Relaxed structures: GaAs0.875P0.125/In0.125Al0.75Ga0.125P0.8125Sb0.1875 on GaAs0.5P0.5(001)

Each layer is strained to the substrate's lattice, and an alloy is one quasirandom cell.

Bulk GaAs0.875P0.125, strained in its (001) plane (GaAs0.875P0.125), relaxed in r2SCAN+rVV10:
{"group": "C2", "cell": {"a": 11.086, "b": 11.086, "c": 11.386, "beta": 90.0}, "sites": [["As", "4c", 0.124, 0.6251, 0.6261], ["As", "4c", 0.1248, 0.874, 0.3738], ["As", "4c", 0.1248, 0.3759, 0.8761], ["As", "4c", 0.1252, 0.376, 0.374], ["As", "4c", 0.1253, 0.8741, 0.8761], ["As", "4c", 0.126, 0.1252, 0.1239], ["As", "4c", 0.126, 0.1248, 0.6261], ["Ga", "2a", 0, 0.5054, 0], ["Ga", "2a", 0, 0.9998, 0], ["Ga", "2b", 0, 0.5, 0.5], ["Ga", "2b", 0, 0.999, 0.5], ["Ga", "4c", 0.0004, 0.2506, 0.2492], ["Ga", "4c", 0.0026, 0.7472, 0.2464], ["Ga", "4c", 0.2466, 0.5023, 0.2456], ["Ga", "4c", 0.2471, 0.7474, 0.0035], ["Ga", "4c", 0.2494, 0.7505, 0.5007], ["Ga", "4c", 0.2499, 0.4999, 0.7501], ["P", "4c", 0.1239, 0.6249, 0.1239]]}

Bulk In0.125Al0.75Ga0.125P0.8125Sb0.1875, strained in its (001) plane (12 Al, 2 Ga, 2 In, 13 P and 3 Sb atoms), relaxed in r2SCAN+rVV10:
32
Lattice="7.839 0 0 0 7.839 0 0 0 11.4414" pbc="T T T"
Al 0.109 7.822 0.565
Ga 3.831 7.794 0.561
Al 0.007 3.941 0.714
Al 3.902 3.949 0.697
P 1.959 4.036 2
P 1.974 7.708 2.004
P 5.867 3.971 2.078
Sb 5.87 7.832 2.129
In 2.033 1.972 3.383
Al 5.743 2.147 3.549
Ga 1.96 5.828 3.505
Al 5.895 5.736 3.672
P 3.876 5.745 4.922
P 3.937 2.132 5.006
P 0.061 5.803 5.001
Sb 7.787 1.972 5.102
In 3.829 0 6.328
Al 3.894 3.959 6.489
Al 0.157 7.644 6.47
Al 0.021 4.054 6.617
P 1.989 3.945 7.918
P 5.848 3.955 7.918
P 1.922 7.817 8
Sb 5.95 7.82 8.002
Al 1.949 2 9.3
Al 1.97 5.843 9.324
Al 5.883 2.122 9.439
Al 5.861 5.728 9.459
P 0.044 2.022 10.746
P 3.872 2.001 10.735
P 0.028 5.822 10.718
P 3.882 5.821 10.711

A superlattice of the two layers (17 Al, 21 As, 28 Ga, 3 In, 22 P and 5 Sb atoms), relaxed in r2SCAN:
96
Lattice="7.839 0 0 0 7.839 0 0 0 34.2412" pbc="T T T"
Ga 3.947 7.817 0.614
Ga 3.939 3.952 0.696
Ga 7.825 7.673 0.723
Ga 7.825 4.063 0.809
P 5.858 3.97 2.118
As 1.99 7.81 2.086
As 5.858 7.793 2.123
As 1.989 3.954 2.157
Ga 1.955 1.947 3.52
Ga 5.887 2.008 3.467
Ga 5.842 5.834 3.552
Ga 1.998 5.899 3.581
As 3.933 1.962 4.933
As 7.828 1.964 4.952
As 3.927 5.878 5.021
As 7.833 5.88 4.953
Ga 3.929 0.022 6.403
Ga 0.003 3.93 6.396
Ga 3.918 3.898 6.405
Ga 7.829 7.832 6.394
As 1.962 3.922 7.834
As 5.877 3.924 7.832
As 1.961 7.835 7.835
As 5.877 7.834 7.835
Ga 5.881 1.957 9.245
Ga 1.955 1.966 9.256
Ga 2.002 5.87 9.293
Ga 5.837 5.881 9.282
As 3.925 1.964 10.672
As 7.83 1.964 10.676
P 3.929 5.873 10.678
As 7.83 5.873 10.684
Ga 0.003 0.006 12.098
Ga 7.782 3.911 12.118
Ga 3.97 3.957 12.078
Ga 3.913 7.799 12.053
As 1.969 0 13.518
As 5.867 0.008 13.497
As 1.966 3.917 13.46
P 5.868 3.91 13.502
Ga 1.976 1.993 14.927
Ga 5.859 1.995 14.919
Ga 1.944 5.846 14.904
Ga 5.884 5.841 14.86
As 3.928 5.83 16.282
As 7.819 5.853 16.324
As 0.007 1.987 16.359
As 3.909 1.982 16.398
Al 0.108 7.819 17.736
Ga 3.837 7.767 17.713
Al 7.806 3.941 17.826
Al 3.944 3.969 17.83
P 1.956 4.048 19.082
P 5.873 3.977 19.237
P 1.981 7.697 19.151
Sb 5.867 7.825 19.287
In 2.03 1.99 20.492
Ga 1.957 5.814 20.635
Al 5.737 2.144 20.691
Al 5.897 5.738 20.826
P 3.923 2.134 22.134
P 3.871 5.741 22.057
P 0.065 5.8 22.138
Sb 7.791 1.974 22.224
In 3.827 0 23.456
Al 3.892 3.956 23.617
Al 0.16 7.649 23.592
Al 0.021 4.05 23.742
P 1.986 3.944 25.037
P 5.85 3.954 25.038
P 1.918 7.82 25.124
Sb 5.955 7.822 25.128
Al 1.945 2.005 26.415
Al 1.963 5.841 26.438
Al 5.885 2.128 26.561
Al 5.865 5.723 26.579
P 3.865 2.008 27.84
P 0.032 5.812 27.843
P 3.875 5.818 27.812
P 0.048 2.034 27.866
Al 0.117 7.828 29.103
Ga 3.826 7.795 29.087
Al 3.883 3.953 29.246
Al 0.022 3.94 29.3
P 1.979 7.711 30.536
P 1.977 4.032 30.609
P 5.843 3.971 30.616
Sb 5.868 7.836 30.635
In 2.081 1.935 31.964
Al 5.718 2.134 32.063
Ga 1.972 5.871 32.079
Al 5.875 5.752 32.178
P 0.02 5.837 33.497
P 3.907 5.855 33.499
P 3.981 1.996 33.602
Sb 7.765 1.979 33.586
